Relaxed surfaces of TaNb2Ni9 (I4/mmm)

Miller indices refer to the conventional cell with roughly a = 3.6 Å, c = 22.2 Å. A slab's termination, or an adsorbate's site, needn't be the most stable one. Unless it was free, the lattice is the bulk crystal's, which may come from another functional.

A (001) slab with H added as an adsorbate (HNb8Ni36Ta4), relaxed in r2SCAN with the first 24 atoms held:
49
Lattice="7.2066 0 0 0 7.2066 0 0 0 24.1682" pbc="T T F"
Ni 1.802 0 6.31
Ni 5.405 0 6.31
Ni 0 1.802 6.31
Ni 3.603 1.802 6.31
Ni 1.802 3.603 6.31
Ni 5.405 3.603 6.31
Ni 0 5.405 6.31
Ni 3.603 5.405 6.31
Ta 0 0 8.046
Ta 3.603 0 8.046
Ni 1.802 1.802 7.977
Ni 5.405 1.802 7.977
Ta 0 3.603 8.046
Ta 3.603 3.603 8.046
Ni 1.802 5.405 7.977
Ni 5.405 5.405 7.977
Ni 1.802 0 9.897
Ni 5.405 0 9.897
Ni 0 1.802 9.897
Ni 3.603 1.802 9.897
Ni 1.802 3.603 9.897
Ni 5.405 3.603 9.897
Ni 0 5.405 9.897
Ni 3.603 5.405 9.897
Ni 0 0.001 11.734
Nb 1.8 1.802 11.726
Nb 5.406 1.802 11.728
Ni 0 3.602 11.734
Ni 3.605 3.605 11.736
Nb 1.803 5.405 11.728
Nb 5.406 5.405 11.735
Ni 3.605 7.205 11.736
Ni 3.609 1.802 13.596
Ni 7.202 1.802 13.605
Ni 1.802 3.606 13.6
Ni 5.412 3.606 13.617
Ni 0.004 5.405 13.602
Ni 3.623 5.405 13.627
Ni 1.802 7.204 13.6
Ni 5.412 7.204 13.617
Ni 1.797 1.802 15.273
Ni 5.411 1.802 15.295
Ni 1.833 5.405 15.284
Ni 5.367 5.405 15.321
Nb 0.026 0 15.494
Nb 3.569 0.05 15.481
Nb 0.026 3.603 15.494
Nb 3.569 3.554 15.481
H 6.38 5.405 16.505

A (001) slab with H added as an adsorbate (HNb8Ni36Ta4), relaxed in r2SCAN with the first 24 atoms held:
49
Lattice="7.2066 0 0 0 7.2066 0 0 0 24.1682" pbc="T T F"
Nb 0 0 6.155
Nb 3.603 0 6.155
Nb 0 3.603 6.155
Nb 3.603 3.603 6.155
Ni 1.802 1.802 6.362
Ni 5.405 1.802 6.362
Ni 1.802 5.405 6.362
Ni 5.405 5.405 6.362
Ni 1.802 0 8.045
Ni 5.405 0 8.045
Ni 0 1.802 8.045
Ni 3.603 1.802 8.045
Ni 1.802 3.603 8.045
Ni 5.405 3.603 8.045
Ni 0 5.405 8.045
Ni 3.603 5.405 8.045
Ni 0 0 9.914
Ni 3.603 0 9.914
Nb 1.802 1.802 9.912
Nb 5.405 1.802 9.912
Ni 0 3.603 9.914
Ni 3.603 3.603 9.914
Nb 1.802 5.405 9.912
Nb 5.405 5.405 9.912
Ni 1.8 0 11.75
Ni 5.407 0 11.75
Ni 0 1.8 11.75
Ni 3.604 1.801 11.747
Ni 1.801 3.604 11.747
Ni 5.406 3.604 11.747
Ni 0 5.407 11.75
Ni 3.604 5.406 11.747
Ta 0 0 13.606
Ta 3.604 0 13.605
Ta 0 3.604 13.605
Ta 3.604 3.604 13.589
Ni 1.805 1.805 13.664
Ni 5.402 1.805 13.664
Ni 1.805 5.402 13.664
Ni 5.402 5.402 13.664
Ni 3.604 1.804 15.328
Ni 1.804 3.604 15.328
Ni 5.403 3.604 15.328
Ni 3.604 5.403 15.328
Ni 1.791 0.001 15.362
Ni 5.417 0.001 15.363
Ni 0.001 1.791 15.362
Ni 0.001 5.417 15.363
H 0 0 15.831

A (001) slab with H added as an adsorbate (HNb8Ni36Ta4), relaxed in r2SCAN with the first 24 atoms held:
49
Lattice="7.2066 0 0 0 7.2066 0 0 0 24.1682" pbc="T T F"
Ni 1.802 0 6.31
Ni 5.405 0 6.31
Ni 0 1.802 6.31
Ni 3.603 1.802 6.31
Ni 1.802 3.603 6.31
Ni 5.405 3.603 6.31
Ni 0 5.405 6.31
Ni 3.603 5.405 6.31
Ta 0 0 8.046
Ta 3.603 0 8.046
Ni 1.802 1.802 7.977
Ni 5.405 1.802 7.977
Ta 0 3.603 8.046
Ta 3.603 3.603 8.046
Ni 1.802 5.405 7.977
Ni 5.405 5.405 7.977
Ni 1.802 0 9.897
Ni 5.405 0 9.897
Ni 0 1.802 9.897
Ni 3.603 1.802 9.897
Ni 1.802 3.603 9.897
Ni 5.405 3.603 9.897
Ni 0 5.405 9.897
Ni 3.603 5.405 9.897
Ni 3.602 0.001 11.735
Nb 1.8 1.8 11.735
Nb 5.404 1.801 11.727
Ni 0.001 3.602 11.735
Ni 3.601 3.601 11.735
Nb 1.801 5.404 11.727
Nb 5.405 5.405 11.725
Ni 7.206 7.206 11.735
Ni 5.402 0.004 13.604
Ni 3.591 1.797 13.62
Ni 7.205 1.796 13.611
Ni 1.797 3.591 13.62
Ni 5.403 3.599 13.596
Ni 0.004 5.402 13.604
Ni 3.599 5.403 13.596
Ni 1.796 7.205 13.611
Ni 1.819 1.819 15.319
Ni 5.39 1.801 15.289
Ni 1.801 5.39 15.289
Ni 5.405 5.405 15.273
Nb 3.643 3.643 15.482
Nb 7.168 3.627 15.481
Nb 3.627 7.168 15.481
Nb 7.193 7.193 15.497
H 1.297 1.297 16.648

A (001) slab with H added as an adsorbate (HNb8Ni36Ta4), relaxed in r2SCAN with the first 24 atoms held:
49
Lattice="7.2066 0 0 0 7.2066 0 0 0 24.1682" pbc="T T F"
Ni 1.802 0 6.31
Ni 5.405 0 6.31
Ni 0 1.802 6.31
Ni 3.603 1.802 6.31
Ni 1.802 3.603 6.31
Ni 5.405 3.603 6.31
Ni 0 5.405 6.31
Ni 3.603 5.405 6.31
Ta 0 0 8.046
Ta 3.603 0 8.046
Ni 1.802 1.802 7.977
Ni 5.405 1.802 7.977
Ta 0 3.603 8.046
Ta 3.603 3.603 8.046
Ni 1.802 5.405 7.977
Ni 5.405 5.405 7.977
Ni 1.802 0 9.897
Ni 5.405 0 9.897
Ni 0 1.802 9.897
Ni 3.603 1.802 9.897
Ni 1.802 3.603 9.897
Ni 5.405 3.603 9.897
Ni 0 5.405 9.897
Ni 3.603 5.405 9.897
Ni 0 0 11.734
Ni 3.603 0 11.734
Nb 1.802 1.802 11.736
Nb 5.405 1.802 11.726
Ni 0 3.603 11.734
Ni 3.603 3.603 11.734
Nb 1.802 5.405 11.726
Nb 5.405 5.405 11.726
Ni 1.802 0.003 13.612
Ni 5.405 0.003 13.604
Ni 0.003 1.802 13.612
Ni 3.601 1.802 13.612
Ni 1.802 3.601 13.612
Ni 5.405 3.601 13.604
Ni 0.003 5.405 13.604
Ni 3.601 5.405 13.604
Ni 1.802 1.802 15.311
Ni 5.405 1.802 15.292
Ni 1.802 5.405 15.292
Ni 5.405 5.405 15.28
Nb 3.627 3.627 15.485
Nb 7.183 3.627 15.485
Nb 3.627 7.183 15.485
Nb 7.183 7.183 15.485
H 1.802 1.802 16.793

A (001) slab with N added as an adsorbate (NNb8Ni36Ta4), relaxed in r2SCAN with the first 24 atoms held:
49
Lattice="7.2066 0 0 0 7.2066 0 0 0 24.1682" pbc="T T F"
Ni 1.802 0 6.31
Ni 5.405 0 6.31
Ni 0 1.802 6.31
Ni 3.603 1.802 6.31
Ni 1.802 3.603 6.31
Ni 5.405 3.603 6.31
Ni 0 5.405 6.31
Ni 3.603 5.405 6.31
Ta 0 0 8.046
Ta 3.603 0 8.046
Ni 1.802 1.802 7.977
Ni 5.405 1.802 7.977
Ta 0 3.603 8.046
Ta 3.603 3.603 8.046
Ni 1.802 5.405 7.977
Ni 5.405 5.405 7.977
Ni 1.802 0 9.897
Ni 5.405 0 9.897
Ni 0 1.802 9.897
Ni 3.603 1.802 9.897
Ni 1.802 3.603 9.897
Ni 5.405 3.603 9.897
Ni 0 5.405 9.897
Ni 3.603 5.405 9.897
Ni 0 0.004 11.736
Nb 1.802 1.802 11.725
Nb 5.405 1.802 11.725
Ni 0 3.599 11.736
Nb 1.806 5.405 11.738
Nb 5.401 5.405 11.738
Ni 3.603 3.605 11.753
Ni 3.603 7.205 11.753
Ni 0 5.405 13.531
Ni 1.793 0.005 13.61
Ni 5.414 0.005 13.61
Ni 0 1.802 13.567
Ni 3.603 1.802 13.599
Ni 1.793 3.598 13.61
Ni 5.414 3.598 13.61
Ni 3.603 5.405 13.651
Ni 1.832 1.802 15.301
Ni 5.375 1.802 15.301
Ni 1.784 5.405 15.311
Ni 5.422 5.405 15.311
Nb 3.603 0.026 15.459
Nb 3.603 3.578 15.459
Nb 0 0.055 15.565
Nb 0 3.549 15.565
N 0 5.405 16.318

A (001) slab with N added as an adsorbate (NNb8Ni36Ta4), relaxed in r2SCAN with the first 24 atoms held:
49
Lattice="7.2066 0 0 0 7.2066 0 0 0 24.1682" pbc="T T F"
Nb 0 0 6.155
Nb 3.603 0 6.155
Nb 0 3.603 6.155
Nb 3.603 3.603 6.155
Ni 1.802 1.802 6.362
Ni 5.405 1.802 6.362
Ni 1.802 5.405 6.362
Ni 5.405 5.405 6.362
Ni 1.802 0 8.045
Ni 5.405 0 8.045
Ni 0 1.802 8.045
Ni 3.603 1.802 8.045
Ni 1.802 3.603 8.045
Ni 5.405 3.603 8.045
Ni 0 5.405 8.045
Ni 3.603 5.405 8.045
Ni 0 0 9.914
Ni 3.603 0 9.914
Nb 1.802 1.802 9.912
Nb 5.405 1.802 9.912
Ni 0 3.603 9.914
Ni 3.603 3.603 9.914
Nb 1.802 5.405 9.912
Nb 5.405 5.405 9.912
Ni 5.405 0.002 11.754
Ni 3.611 1.802 11.751
Ni 7.199 1.802 11.751
Ni 1.802 3.611 11.751
Ni 5.405 3.601 11.754
Ni 0.002 5.405 11.754
Ni 3.601 5.405 11.754
Ni 1.802 7.199 11.751
Ni 1.802 1.802 13.543
Ta 3.618 3.618 13.612
Ta 7.192 3.618 13.612
Ta 3.618 7.192 13.612
Ta 7.192 7.192 13.612
Ni 5.405 1.802 13.689
Ni 1.802 5.405 13.689
Ni 5.405 5.405 13.667
Ni 1.802 0.039 15.411
Ni 5.405 0.004 15.355
Ni 0.039 1.802 15.411
Ni 3.565 1.802 15.411
Ni 1.802 3.565 15.411
Ni 5.405 3.599 15.355
Ni 0.004 5.405 15.355
Ni 3.599 5.405 15.355
N 1.802 1.802 16.008

A (116) slab with H added as an adsorbate (HNb20Ni90Ta10), relaxed in r2SCAN with the first 72 atoms held:
121
Lattice="10.1917 0 0 0 13.498 0 0 0 23.3065" pbc="T T F"
Ni 2.548 0.018 6.197
Ni 7.644 0.018 6.197
Nb 0 4.501 6.249
Ni 2.548 4.52 6.204
Nb 5.096 4.501 6.249
Ni 7.644 4.52 6.204
Nb 0 9.012 6.25
Ni 2.548 9.026 6.207
Nb 5.096 9.012 6.25
Ni 7.644 9.026 6.207
Ta 0 0.009 6.289
Ta 5.096 0.009 6.289
Ni 1.325 2.261 6.265
Ni 3.771 2.261 6.265
Ni 6.42 2.261 6.265
Ni 8.867 2.261 6.265
Ni 1.325 6.77 6.266
Ni 3.77 6.77 6.266
Ni 6.421 6.77 6.266
Ni 8.866 6.77 6.266
Ni 1.325 11.281 6.264
Ni 3.771 11.281 6.264
Ni 6.42 11.281 6.264
Ni 8.867 11.281 6.264
Ni 1.268 0.792 8.327
Ni 3.828 0.792 8.327
Ni 6.364 0.792 8.327
Ni 8.923 0.792 8.327
Ni 0 3.059 8.278
Nb 2.548 3.08 8.273
Ni 5.096 3.059 8.278
Nb 7.644 3.08 8.273
Ni 1.264 5.296 8.316
Ni 3.832 5.296 8.316
Ni 6.36 5.296 8.316
Ni 8.928 5.296 8.316
Ni 0 7.564 8.274
Nb 2.548 7.579 8.272
Ni 5.096 7.564 8.274
Nb 7.644 7.579 8.272
Ni 1.265 9.801 8.321
Ni 3.831 9.801 8.321
Ni 6.361 9.801 8.321
Ni 8.926 9.801 8.321
Ni 0 12.054 8.286
Ta 2.548 12.074 8.277
Ni 5.096 12.054 8.286
Ta 7.644 12.074 8.277
Nb 0 1.613 10.409
Ni 2.548 1.615 10.407
Nb 5.096 1.613 10.409
Ni 7.644 1.615 10.407
Ni 1.279 3.863 10.403
Ni 3.817 3.863 10.403
Ni 6.375 3.863 10.403
Ni 8.913 3.863 10.403
Nb 0 6.113 10.397
Ni 2.548 6.112 10.399
Nb 5.096 6.113 10.397
Ni 7.644 6.112 10.399
Ni 1.279 8.367 10.403
Ni 3.817 8.367 10.403
Ni 6.375 8.367 10.403
Ni 8.913 8.367 10.403
Ta 0 10.612 10.403
Ni 2.548 10.612 10.403
Ta 5.096 10.612 10.403
Ni 7.644 10.612 10.403
Ni 1.279 12.857 10.404
Ni 3.817 12.857 10.404
Ni 6.375 12.857 10.404
Ni 8.913 12.857 10.404
Ni 0 0.144 12.518
Nb 2.548 0.143 12.542
Nb 7.644 0.143 12.542
Ni 5.096 0.164 12.537
Ni 1.262 2.422 12.508
Ni 3.833 2.43 12.494
Ni 6.358 2.43 12.494
Ni 8.93 2.422 12.508
Nb 2.545 4.645 12.534
Nb 7.647 4.645 12.534
Ni 0 4.675 12.517
Ni 5.096 4.664 12.527
Ni 1.268 6.934 12.481
Ni 3.828 6.934 12.48
Ni 6.364 6.934 12.48
Ni 8.924 6.934 12.481
Ta 2.548 9.15 12.529
Ta 7.644 9.15 12.529
Ni 0 9.166 12.518
Ni 5.096 9.165 12.518
Ni 1.265 11.42 12.483
Ni 3.833 11.422 12.483
Ni 6.358 11.422 12.483
Ni 8.927 11.42 12.483
Ni 3.768 0.962 14.542
Ni 6.424 0.962 14.542
Ni 1.325 5.469 14.543
Ni 3.773 5.47 14.54
Ni 6.419 5.47 14.54
Ni 8.867 5.469 14.543
Ta 0 7.718 14.519
Ta 5.096 7.716 14.519
Ni 1.321 9.946 14.539
Ni 3.774 9.943 14.538
Ni 6.418 9.943 14.538
Ni 8.871 9.946 14.539
Ni 1.305 0.944 14.577
Ni 8.887 0.944 14.577
Nb 0 3.241 14.576
Ni 2.558 3.221 14.6
Nb 5.096 3.232 14.558
Ni 7.634 3.221 14.6
Ni 2.549 7.713 14.608
Ni 7.643 7.713 14.608
Nb 0 12.213 14.565
Ni 2.557 12.181 14.589
Nb 5.096 12.212 14.559
Ni 7.635 12.181 14.589
H 0 1.422 15.576

A (116) slab with H added as an adsorbate (HNb20Ni90Ta10), relaxed in r2SCAN with the first 72 atoms held:
121
Lattice="10.1917 0 0 0 13.498 0 0 0 23.3065" pbc="T T F"
Ni 2.548 0.018 6.197
Ni 7.644 0.018 6.197
Nb 0 4.501 6.249
Ni 2.548 4.52 6.204
Nb 5.096 4.501 6.249
Ni 7.644 4.52 6.204
Nb 0 9.012 6.25
Ni 2.548 9.026 6.207
Nb 5.096 9.012 6.25
Ni 7.644 9.026 6.207
Ta 0 0.009 6.289
Ta 5.096 0.009 6.289
Ni 1.325 2.261 6.265
Ni 3.771 2.261 6.265
Ni 6.42 2.261 6.265
Ni 8.867 2.261 6.265
Ni 1.325 6.77 6.266
Ni 3.77 6.77 6.266
Ni 6.421 6.77 6.266
Ni 8.866 6.77 6.266
Ni 1.325 11.281 6.264
Ni 3.771 11.281 6.264
Ni 6.42 11.281 6.264
Ni 8.867 11.281 6.264
Ni 1.268 0.792 8.327
Ni 3.828 0.792 8.327
Ni 6.364 0.792 8.327
Ni 8.923 0.792 8.327
Ni 0 3.059 8.278
Nb 2.548 3.08 8.273
Ni 5.096 3.059 8.278
Nb 7.644 3.08 8.273
Ni 1.264 5.296 8.316
Ni 3.832 5.296 8.316
Ni 6.36 5.296 8.316
Ni 8.928 5.296 8.316
Ni 0 7.564 8.274
Nb 2.548 7.579 8.272
Ni 5.096 7.564 8.274
Nb 7.644 7.579 8.272
Ni 1.265 9.801 8.321
Ni 3.831 9.801 8.321
Ni 6.361 9.801 8.321
Ni 8.926 9.801 8.321
Ni 0 12.054 8.286
Ta 2.548 12.074 8.277
Ni 5.096 12.054 8.286
Ta 7.644 12.074 8.277
Nb 0 1.613 10.409
Ni 2.548 1.615 10.407
Nb 5.096 1.613 10.409
Ni 7.644 1.615 10.407
Ni 1.279 3.863 10.403
Ni 3.817 3.863 10.403
Ni 6.375 3.863 10.403
Ni 8.913 3.863 10.403
Nb 0 6.113 10.397
Ni 2.548 6.112 10.399
Nb 5.096 6.113 10.397
Ni 7.644 6.112 10.399
Ni 1.279 8.367 10.403
Ni 3.817 8.367 10.403
Ni 6.375 8.367 10.403
Ni 8.913 8.367 10.403
Ta 0 10.612 10.403
Ni 2.548 10.612 10.403
Ta 5.096 10.612 10.403
Ni 7.644 10.612 10.403
Ni 1.279 12.857 10.404
Ni 3.817 12.857 10.404
Ni 6.375 12.857 10.404
Ni 8.913 12.857 10.404
Nb 2.548 0.147 12.532
Nb 7.644 0.149 12.533
Ni 5.097 0.162 12.531
Ni 10.19 0.162 12.531
Ni 1.263 2.428 12.493
Ni 3.832 2.428 12.493
Ni 6.36 2.431 12.492
Ni 8.928 2.431 12.492
Nb 2.548 4.642 12.532
Nb 7.644 4.645 12.531
Ni 0 4.664 12.53
Ni 5.096 4.664 12.53
Ni 1.267 6.933 12.478
Ni 3.829 6.933 12.478
Ni 6.364 6.937 12.481
Ni 8.924 6.937 12.481
Ta 2.548 9.145 12.525
Ni 0.011 9.177 12.541
Ni 5.085 9.177 12.541
Ta 7.644 9.15 12.533
Ni 1.264 11.426 12.488
Ni 3.832 11.426 12.488
Ni 6.361 11.423 12.486
Ni 8.927 11.423 12.486
Ni 1.327 0.944 14.545
Ni 3.769 0.944 14.545
Ni 6.421 0.955 14.542
Ni 8.866 0.955 14.542
Ni 1.323 5.458 14.544
Ni 3.773 5.458 14.544
Ni 6.421 5.459 14.54
Ni 8.867 5.459 14.54
Ta 5.105 7.697 14.519
Ta 10.183 7.697 14.519
Nb 0.001 3.218 14.56
Ni 2.548 3.2 14.602
Nb 5.095 3.218 14.56
Ni 7.644 3.205 14.603
Ni 2.548 7.677 14.588
Ni 7.644 7.701 14.609
Ni 1.312 9.936 14.571
Ni 3.784 9.936 14.571
Ni 6.419 9.94 14.551
Ni 8.869 9.94 14.551
Ni 2.548 12.188 14.637
Nb 5.112 12.223 14.552
Ni 7.644 12.193 14.6
Nb 10.175 12.223 14.552
H 2.548 10.637 15.47

A (116) slab with H added as an adsorbate (HNb20Ni90Ta10), relaxed in r2SCAN with the first 72 atoms held:
121
Lattice="10.1917 0 0 0 13.498 0 0 0 23.3065" pbc="T T F"
Ni 2.548 0.018 6.197
Ni 7.644 0.018 6.197
Nb 0 4.501 6.249
Ni 2.548 4.52 6.204
Nb 5.096 4.501 6.249
Ni 7.644 4.52 6.204
Nb 0 9.012 6.25
Ni 2.548 9.026 6.207
Nb 5.096 9.012 6.25
Ni 7.644 9.026 6.207
Ta 0 0.009 6.289
Ta 5.096 0.009 6.289
Ni 1.325 2.261 6.265
Ni 3.771 2.261 6.265
Ni 6.42 2.261 6.265
Ni 8.867 2.261 6.265
Ni 1.325 6.77 6.266
Ni 3.77 6.77 6.266
Ni 6.421 6.77 6.266
Ni 8.866 6.77 6.266
Ni 1.325 11.281 6.264
Ni 3.771 11.281 6.264
Ni 6.42 11.281 6.264
Ni 8.867 11.281 6.264
Ni 1.268 0.792 8.327
Ni 3.828 0.792 8.327
Ni 6.364 0.792 8.327
Ni 8.923 0.792 8.327
Ni 0 3.059 8.278
Nb 2.548 3.08 8.273
Ni 5.096 3.059 8.278
Nb 7.644 3.08 8.273
Ni 1.264 5.296 8.316
Ni 3.832 5.296 8.316
Ni 6.36 5.296 8.316
Ni 8.928 5.296 8.316
Ni 0 7.564 8.274
Nb 2.548 7.579 8.272
Ni 5.096 7.564 8.274
Nb 7.644 7.579 8.272
Ni 1.265 9.801 8.321
Ni 3.831 9.801 8.321
Ni 6.361 9.801 8.321
Ni 8.926 9.801 8.321
Ni 0 12.054 8.286
Ta 2.548 12.074 8.277
Ni 5.096 12.054 8.286
Ta 7.644 12.074 8.277
Nb 0 1.613 10.409
Ni 2.548 1.615 10.407
Nb 5.096 1.613 10.409
Ni 7.644 1.615 10.407
Ni 1.279 3.863 10.403
Ni 3.817 3.863 10.403
Ni 6.375 3.863 10.403
Ni 8.913 3.863 10.403
Nb 0 6.113 10.397
Ni 2.548 6.112 10.399
Nb 5.096 6.113 10.397
Ni 7.644 6.112 10.399
Ni 1.279 8.367 10.403
Ni 3.817 8.367 10.403
Ni 6.375 8.367 10.403
Ni 8.913 8.367 10.403
Ta 0 10.612 10.403
Ni 2.548 10.612 10.403
Ta 5.096 10.612 10.403
Ni 7.644 10.612 10.403
Ni 1.279 12.857 10.404
Ni 3.817 12.857 10.404
Ni 6.375 12.857 10.404
Ni 8.913 12.857 10.404
Nb 2.548 0.145 12.532
Nb 7.644 0.146 12.531
Ni -0.001 0.159 12.532
Ni 5.097 0.159 12.534
Ni 1.262 2.428 12.488
Ni 3.834 2.427 12.487
Ni 6.361 2.432 12.489
Ni 8.93 2.433 12.492
Nb 2.547 4.637 12.537
Nb 7.645 4.647 12.534
Ni 0.006 4.672 12.543
Ni 5.096 4.669 12.534
Ni 1.263 6.928 12.484
Ni 3.822 6.931 12.494
Ni 6.357 6.934 12.482
Ni 8.921 6.932 12.479
Ta 2.55 9.144 12.534
Ta 7.645 9.149 12.53
Ni 0 9.17 12.511
Ni 5.097 9.168 12.517
Ni 1.265 11.422 12.486
Ni 3.831 11.42 12.487
Ni 6.36 11.422 12.488
Ni 8.927 11.423 12.486
Ni 1.322 0.955 14.538
Ni 3.769 0.952 14.538
Ni 6.42 0.952 14.538
Ni 8.868 0.956 14.535
Ni 3.784 5.438 14.546
Ni 6.415 5.466 14.544
Ni 8.856 5.457 14.544
Ta 5.087 7.718 14.516
Ta 10.177 7.724 14.522
Ni 3.767 9.937 14.545
Ni 6.415 9.94 14.542
Ni 8.861 9.945 14.541
Ni 1.316 9.954 14.533
Nb 0 3.226 14.567
Ni 2.553 3.188 14.595
Nb 5.099 3.214 14.558
Ni 7.639 3.196 14.599
Ni 1.3 5.453 14.594
Ni 7.642 7.705 14.61
Ni 2.547 12.198 14.596
Nb 5.092 12.206 14.559
Ni 7.641 12.201 14.598
Nb 10.189 12.214 14.558
Ni 2.555 7.692 14.657
H 1.43 6.782 15.627

A (116) slab with N added as an adsorbate (NNb20Ni90Ta10), relaxed in r2SCAN with the first 72 atoms held:
121
Lattice="10.1917 0 0 0 13.498 0 0 0 23.3065" pbc="T T F"
Ni 2.548 0.018 6.197
Ni 7.644 0.018 6.197
Nb 0 4.501 6.249
Ni 2.548 4.52 6.204
Nb 5.096 4.501 6.249
Ni 7.644 4.52 6.204
Nb 0 9.012 6.25
Ni 2.548 9.026 6.207
Nb 5.096 9.012 6.25
Ni 7.644 9.026 6.207
Ta 0 0.009 6.289
Ta 5.096 0.009 6.289
Ni 1.325 2.261 6.265
Ni 3.771 2.261 6.265
Ni 6.42 2.261 6.265
Ni 8.867 2.261 6.265
Ni 1.325 6.77 6.266
Ni 3.77 6.77 6.266
Ni 6.421 6.77 6.266
Ni 8.866 6.77 6.266
Ni 1.325 11.281 6.264
Ni 3.771 11.281 6.264
Ni 6.42 11.281 6.264
Ni 8.867 11.281 6.264
Ni 1.268 0.792 8.327
Ni 3.828 0.792 8.327
Ni 6.364 0.792 8.327
Ni 8.923 0.792 8.327
Ni 0 3.059 8.278
Nb 2.548 3.08 8.273
Ni 5.096 3.059 8.278
Nb 7.644 3.08 8.273
Ni 1.264 5.296 8.316
Ni 3.832 5.296 8.316
Ni 6.36 5.296 8.316
Ni 8.928 5.296 8.316
Ni 0 7.564 8.274
Nb 2.548 7.579 8.272
Ni 5.096 7.564 8.274
Nb 7.644 7.579 8.272
Ni 1.265 9.801 8.321
Ni 3.831 9.801 8.321
Ni 6.361 9.801 8.321
Ni 8.926 9.801 8.321
Ni 0 12.054 8.286
Ta 2.548 12.074 8.277
Ni 5.096 12.054 8.286
Ta 7.644 12.074 8.277
Nb 0 1.613 10.409
Ni 2.548 1.615 10.407
Nb 5.096 1.613 10.409
Ni 7.644 1.615 10.407
Ni 1.279 3.863 10.403
Ni 3.817 3.863 10.403
Ni 6.375 3.863 10.403
Ni 8.913 3.863 10.403
Nb 0 6.113 10.397
Ni 2.548 6.112 10.399
Nb 5.096 6.113 10.397
Ni 7.644 6.112 10.399
Ni 1.279 8.367 10.403
Ni 3.817 8.367 10.403
Ni 6.375 8.367 10.403
Ni 8.913 8.367 10.403
Ta 0 10.612 10.403
Ni 2.548 10.612 10.403
Ta 5.096 10.612 10.403
Ni 7.644 10.612 10.403
Ni 1.279 12.857 10.404
Ni 3.817 12.857 10.404
Ni 6.375 12.857 10.404
Ni 8.913 12.857 10.404
Ni 6.386 6.903 12.448
Nb 2.547 0.149 12.525
Nb 7.641 0.145 12.53
Ni 5.093 0.16 12.531
Ni 10.189 0.165 12.527
Ni 1.264 2.43 12.484
Ni 3.836 2.429 12.486
Ni 6.361 2.43 12.489
Ni 8.93 2.428 12.486
Nb 2.556 4.644 12.53
Nb 7.652 4.642 12.534
Ni 0.004 4.665 12.522
Ni 5.106 4.675 12.536
Ni 1.286 6.938 12.503
Ni 3.848 6.933 12.498
Ni 8.937 6.928 12.476
Ta 7.634 9.141 12.53
Ta 2.538 9.152 12.521
Ni 5.084 9.17 12.533
Ni 10.187 9.166 12.511
Ni 1.258 11.429 12.477
Ni 3.818 11.407 12.517
Ni 6.351 11.421 12.484
Ni 8.922 11.424 12.483
Ni 1.322 0.961 14.531
Ni 3.771 0.958 14.536
Ni 6.417 0.956 14.538
Ni 8.861 0.958 14.537
Ni 1.322 5.44 14.536
Ni 3.779 5.418 14.542
Ni 8.881 5.45 14.541
Ta 10.183 7.713 14.517
Ni 1.251 9.995 14.515
Ni 6.436 9.954 14.525
Ni 8.87 9.95 14.536
Nb 0.003 3.22 14.558
Ni 2.545 3.192 14.598
Nb 5.098 3.215 14.558
Ni 7.653 3.189 14.598
Ni 6.436 5.428 14.555
Ta 5.178 7.712 14.616
Ni 7.693 7.679 14.606
Ni 2.528 12.225 14.584
Nb 5.094 12.225 14.558
Ni 7.64 12.208 14.6
Nb 10.171 12.235 14.557
Ni 2.467 7.676 14.69
Ni 3.724 10.008 14.652
N 3.779 8.486 15.662
